Relaxed crystal structures

La2B8O15 (P2/c), relaxed in r2SCAN:
{"group": "P2/c", "cell": {"a": 9.204, "b": 4.221, "c": 12.516, "beta": 116.62}, "sites": [["La", "4g", 0.1445, 0.2339, 0.4475], ["B", "4g", 0.1072, 0.2861, 0.7042], ["B", "4g", 0.2838, 0.2306, 0.2344], ["B", "4g", 0.4048, 0.2823, 0.8733], ["B", "4g", 0.4157, 0.2082, 0.087], ["O", "2e", 0, 0.8467, 0.25], ["O", "4g", 0.0295, 0.2411, 0.5792], ["O", "4g", 0.1418, 0.379, 0.2355], ["O", "4g", 0.2755, 0.1184, 0.7644], ["O", "4g", 0.2889, 0.2736, 0.123], ["O", "4g", 0.3407, 0.3084, 0.9607], ["O", "4g", 0.4266, 0.3777, 0.3389], ["O", "4g", 0.4453, 0.1277, 0.5917]]}

BaHf(BO3)2 (R-3), relaxed in r2SCAN:
{"group": "R-3", "cell": {"a": 5.164, "c": 16.911}, "sites": [["Ba", "3a", 0, 0, 0], ["Hf", "3b", 0, 0, 0.5], ["B", "6c", 0, 0, 0.2378], ["O", "18f", 0.2042, -0.096, 0.2395]]}

Lu4B6O15 (R3), relaxed in r2SCAN:
{"group": "R3", "cell": {"a": 13.298, "c": 6.835}, "sites": [["Lu", "3a", 0, 0, 0], ["Lu", "9b", 0.2163, -0.0433, 0.0712], ["B", "9b", 0.1761, 0.1238, 0.3295], ["B", "9b", 0.192, 0.0437, 0.6574], ["O", "9b", 0.1059, 0.1497, 0.2151], ["O", "9b", 0.2657, 0.1159, 0.2436], ["O", "9b", 0.1455, 0.0197, 0.8421], ["O", "9b", 0.2735, 0.0133, 0.6145], ["O", "9b", 0.1577, 0.1033, 0.5294]]}

Rb7Hf2Re3O12(BO3)4 (P3), relaxed in r2SCAN:
{"group": "P3", "cell": {"a": 5.343, "c": 27.479}, "sites": [["Hf", "1a", 0, 0, 0.0005], ["Hf", "1c", "2/3", "1/3", 0.2259], ["B", "1c", "2/3", "1/3", 0.9609], ["B", "1b", "1/3", "2/3", 0.0468], ["B", "1b", "1/3", "2/3", 0.1852], ["B", "1a", 0, 0, 0.2724], ["O", "3d", 0.3699, 0.185, 0.9608], ["O", "3d", 0.1836, 0.3671, 0.0483], ["O", "3d", 0.482, 0.518, 0.1856], ["O", "3d", 0.2999, 0.15, 0.2735], ["Rb", "1c", "2/3", "1/3", 0.0783], ["Rb", "1a", 0, 0, 0.1356], ["Rb", "1b", "1/3", "2/3", 0.3015], ["Rb", "1c", "2/3", "1/3", 0.3636], ["Rb", "1c", "2/3", "1/3", 0.5504], ["Rb", "1a", 0, 0, 0.7309], ["Rb", "1b", "1/3", "2/3", 0.9103], ["Re", "1a", 0, 0, 0.443], ["Re", "1b", "1/3", "2/3", 0.6251], ["Re", "1c", "2/3", "1/3", 0.8067], ["O", "1a", 0, 0, 0.3792], ["O", "1b", "1/3", "2/3", 0.5614], ["O", "1c", "2/3", "1/3", 0.743], ["O", "3d", 0.321, 0.0328, 0.4627], ["O", "3d", 0.0253, 0.663, 0.6447], ["O", "3d", 0.9656, 0.3185, 0.8261]]}

Rb7Hf2Re3O12(BO3)4 (P-1), no spin, relaxed in r2SCAN:
{"group": "P-1", "cell": {"a": 5.338, "b": 18.41, "c": 15.646, "alpha": 70.6, "beta": 92.86, "gamma": 90.38}, "sites": [["Hf", "1a", 0, 0, 0], ["Hf", "1c", 0, 0.5, 0], ["Hf", "2i", 0.5036, 0.2419, 0.027], ["B", "2i", 0.0103, 0.1386, 0.0991], ["B", "2i", 0.5145, 0.3939, 0.0876], ["B", "2i", 0.0054, 0.6507, 0.0605], ["B", "2i", 0.5097, 0.8959, 0.0701], ["O", "2i", 0.0081, 0.0696, 0.0822], ["O", "2i", 0.514, 0.3158, 0.1022], ["O", "2i", 0.0107, 0.572, 0.0789], ["O", "2i", 0.5054, 0.8266, 0.0548], ["O", "2i", 0.235, 0.1735, 0.1083], ["O", "2i", 0.7889, 0.1711, 0.1128], ["O", "2i", 0.2914, 0.4332, 0.0795], ["O", "2i", 0.7393, 0.4316, 0.0846], ["O", "2i", 0.2264, 0.6906, 0.0525], ["O", "2i", 0.7812, 0.6888, 0.0552], ["O", "2i", 0.2884, 0.9304, 0.0792], ["O", "2i", 0.7357, 0.9295, 0.0802], ["Rb", "2i", 0.0223, 0.7906, 0.1336], ["Rb", "2i", 0.0249, 0.2963, 0.1637], ["Rb", "2i", 0.5162, 0.0316, 0.1568], ["Rb", "2i", 0.5165, 0.5504, 0.1403], ["Rb", "2i", -0.0598, 0.1111, 0.345], ["Rb", "2i", -0.0026, 0.4554, 0.3731], ["Rb", "2i", -0.0113, 0.7834, 0.3976], ["Re", "2i", 0.4815, 0.9368, 0.4171], ["Re", "2i", 0.5034, 0.2875, 0.3834], ["Re", "2i", 0.4736, 0.6115, 0.3978], ["O", "2i", 0.7312, 0.9584, 0.4789], ["O", "2i", 0.2526, 0.884, 0.4853], ["O", "2i", 0.3608, 0.0224, 0.3418], ["O", "2i", 0.5847, 0.8848, 0.3516], ["O", "2i", 0.7147, 0.3114, 0.4576], ["O", "2i", 0.279, 0.224, 0.4408], ["O", "2i", 0.3575, 0.3712, 0.3138], ["O", "2i", 0.6647, 0.2469, 0.3178], ["O", "2i", 0.7229, 0.6355, 0.4583], ["O", "2i", 0.2649, 0.5508, 0.4685], ["O", "2i", 0.3179, 0.6943, 0.331], ["O", "2i", 0.5841, 0.5646, 0.3278]]}

CsTaB2O6 (Pmn21), relaxed in r2SCAN:
{"group": "Pmn2_1", "cell": {"a": 7.606, "b": 3.91, "c": 9.833}, "sites": [["Cs", "2a", 0, 0.5164, 0.605], ["Ta", "2a", 0, -0.0594, -0.0097], ["B", "4b", 0.1626, 0.0062, 0.2792], ["O", "2a", 0, 0.4616, 0.9878], ["O", "2a", 0, 0.0195, 0.3452], ["O", "4b", 0.1756, -0.0336, 0.1429], ["O", "4b", 0.3086, 0.0369, 0.3568]]}

Cs2HfWB2O9 (C2221), relaxed in r2SCAN:
{"group": "C222_1", "cell": {"a": 7.673, "b": 9.989, "c": 14.494}, "sites": [["Cs", "8c", 0.0355, 0.6318, 0.1198], ["Hf", "4b", 0, 0.0157, 0.25], ["W", "4a", 0.0886, 0, 0], ["B", "8c", 0.1624, 0.3043, 0.2495], ["O", "4b", 0, 0.3692, 0.25], ["O", "8c", 0.1763, 0.1703, 0.2363], ["O", "8c", 0.3056, 0.3813, 0.2624], ["O", "8c", 0.9569, 0.009, 0.1038], ["O", "8c", 0.2232, 0.1409, 0.9927]]}

Cs2ScReB2O9 (C2221), relaxed in r2SCAN:
{"group": "C222_1", "cell": {"a": 7.519, "b": 9.861, "c": 14.807}, "sites": [["Cs", "8c", 0.018, 0.6235, 0.1271], ["Sc", "4b", 0, 0.013, 0.25], ["Re", "4a", 0.0576, 0, 0], ["B", "8c", 0.1663, 0.3016, 0.2574], ["O", "4b", 0, 0.368, 0.25], ["O", "8c", 0.1815, 0.1671, 0.24], ["O", "8c", 0.3082, 0.3785, 0.2813], ["O", "8c", 0.9248, -0.0005, 0.0965], ["O", "8c", 0.1903, 0.1418, 1.0003]]}

CsRbHfWB2O9 (C2), relaxed in r2SCAN:
{"group": "C2", "cell": {"a": 9.979, "b": 7.614, "c": 14.419, "beta": 90.76}, "sites": [["Cs", "4c", 0.6304, 0.032, 0.121], ["Rb", "4c", 0.6531, 0.9741, 0.3761], ["Hf", "4c", 0.0189, -0.0014, 0.2515], ["W", "2a", 0, 0.0824, 0], ["W", "2b", 0, 0.9046, 0.5], ["B", "4c", 0.3074, 0.161, 0.2553], ["B", "4c", 0.3072, 0.8348, 0.2525], ["O", "4c", 0.3726, -0.0022, 0.2555], ["O", "4c", 0.173, 0.1769, 0.2425], ["O", "4c", 0.1736, 0.8198, 0.2669], ["O", "4c", 0.3846, 0.3051, 0.2672], ["O", "4c", 0.3829, 0.6917, 0.2346], ["O", "4c", 0.0115, 0.9501, 0.1046], ["O", "4c", 0.0065, 0.041, 0.3972], ["O", "4c", 0.1409, 0.2181, 0.9931], ["O", "4c", 0.1421, 0.7698, 0.5061]]}

CsRbHfWB2O9 (P21), relaxed in r2SCAN:
{"group": "P2_1", "cell": {"a": 6.276, "b": 14.379, "c": 6.267, "beta": 105.43}, "sites": [["Cs", "2a", 0.3929, 0.119, 0.6698], ["Rb", "2a", 0.3461, 0.3755, 0.6126], ["Hf", "2a", 0.9851, 0.2627, 0.0146], ["W", "2a", 0.0597, 0.0119, 0.1102], ["B", "2a", 0.8597, 0.2653, 0.4659], ["B", "2a", 0.5329, 0.2612, 0.1387], ["O", "2a", 0.6309, 0.2651, 0.3674], ["O", "2a", 0.009, 0.2502, 0.3479], ["O", "2a", 0.6512, 0.2746, 0.989], ["O", "2a", 0.9264, 0.2814, 0.6861], ["O", "2a", 0.3132, 0.2447, 0.0713], ["O", "2a", 0.9449, 0.1162, 0.9604], ["O", "2a", 0.0432, 0.4089, 0.0518], ["O", "2a", -0.009, 1.0085, 0.3626], ["O", "2a", 0.3484, 0.0168, 0.1704]]}

CsRbHfWB2O9 (Pna21), relaxed in r2SCAN:
{"group": "Pna2_1", "cell": {"a": 8.663, "b": 11.943, "c": 8}, "sites": [["Cs", "4a", 0.6206, 0.1855, 0.25], ["Rb", "4a", 0.6165, 0.1814, 0.7564], ["Hf", "4a", 0.2792, 0.0719, 0.0016], ["W", "4a", 0.2951, 0.0722, 0.5036], ["B", "4a", 0.9138, 0.1561, 0.9903], ["B", "4a", 0.9268, 0.1623, 0.5149], ["O", "4a", 0.066, 0.1338, 0.9904], ["O", "4a", 0.0811, 0.1412, 0.5124], ["O", "4a", 0.8052, 0.0708, 0.992], ["O", "4a", 0.8145, 0.0834, 0.5179], ["O", "4a", 0.8633, 0.2647, 0.9891], ["O", "4a", 0.8792, 0.2749, 0.514], ["O", "4a", 0.5109, 0.9945, 0.0013], ["O", "4a", 0.2911, 0.0828, 0.2673], ["O", "4a", 0.2919, 0.0702, 0.7393]]}

CsRbHfWB2O9 (Cc), relaxed in r2SCAN:
{"group": "Cc", "cell": {"a": 7.694, "b": 10.032, "c": 14.422, "beta": 89.64}, "sites": [["Cs", "4a", 0.06, 0.6473, 0.118], ["Rb", "4a", 0.0258, 0.647, 0.3723], ["Hf", "4a", 0.0145, 0.0221, 0.2655], ["W", "4a", 0.1312, 0.0248, 0.0161], ["B", "4a", 0.1793, 0.309, 0.2664], ["B", "4a", 0.8551, 0.3118, 0.2657], ["O", "4a", 0.0176, 0.3748, 0.2687], ["O", "4a", 0.1943, 0.1747, 0.2602], ["O", "4a", 0.8394, 0.1771, 0.2644], ["O", "4a", 0.322, 0.3869, 0.2728], ["O", "4a", 0.7109, 0.3891, 0.2647], ["O", "4a", 0.995, 0.0092, 0.1184], ["O", "4a", 1.0131, 0.0197, 0.413], ["O", "4a", 0.2101, 0.1876, 0.0065], ["O", "4a", 0.3115, 0.9192, 0.0283]]}

Cs2HfWB2O9 (P212121), relaxed in r2SCAN:
{"group": "P2_12_12_1", "cell": {"a": 7.623, "b": 9.796, "c": 14.437}, "sites": [["Cs", "4a", 0.2112, 0.1205, 0.1232], ["Cs", "4a", 0.2281, 0.862, 0.886], ["Hf", "4a", 0.2344, 0.5167, 0.2282], ["W", "4a", 0.1642, 0.4807, 0.9747], ["B", "4a", 0.0589, 0.2094, 0.7627], ["B", "4a", 0.1161, 0.8185, 0.2633], ["O", "4a", 0.0128, 0.0926, 0.5398], ["O", "4a", 0.0132, 0.4054, 0.21], ["O", "4a", 0.0656, 0.3476, 0.754], ["O", "4a", 0.079, 0.3154, 0.9774], ["O", "4a", 0.0818, 0.6917, 0.2303], ["O", "4a", 0.0977, 0.6434, 0.7362], ["O", "4a", 0.1907, 0.4979, 0.3761], ["O", "4a", 0.212, 0.1314, 0.7709], ["O", "4a", 0.2251, 0.4797, 0.5829]]}

Cs2HfWB2O9 (Pna21), relaxed in r2SCAN:
{"group": "Pna2_1", "cell": {"a": 14.511, "b": 9.957, "c": 7.726}, "sites": [["Cs", "4a", 0.1178, 0.8721, 0.23], ["Cs", "4a", 0.8743, 0.5938, 0.2657], ["Hf", "4a", 0.2322, 0.2691, 0.2748], ["W", "4a", 0.979, 0.2337, 0.1642], ["B", "4a", 0.266, 0.5552, 0.1096], ["B", "4a", 0.2571, 0.5598, 0.4325], ["O", "4a", 0.9841, 0.0706, 0.0816], ["O", "4a", 0.9628, 0.3415, 0.9874], ["O", "4a", 0.0864, 0.2769, 0.2704], ["O", "4a", 0.8802, 0.2526, 0.3053], ["O", "4a", 0.2515, 0.421, 0.0958], ["O", "4a", 0.2387, 0.4266, 0.4462], ["O", "4a", 0.2686, 0.6214, 0.2708], ["O", "4a", 0.2328, 0.1361, 0.0768], ["O", "4a", 0.2236, 0.1332, 0.4674]]}
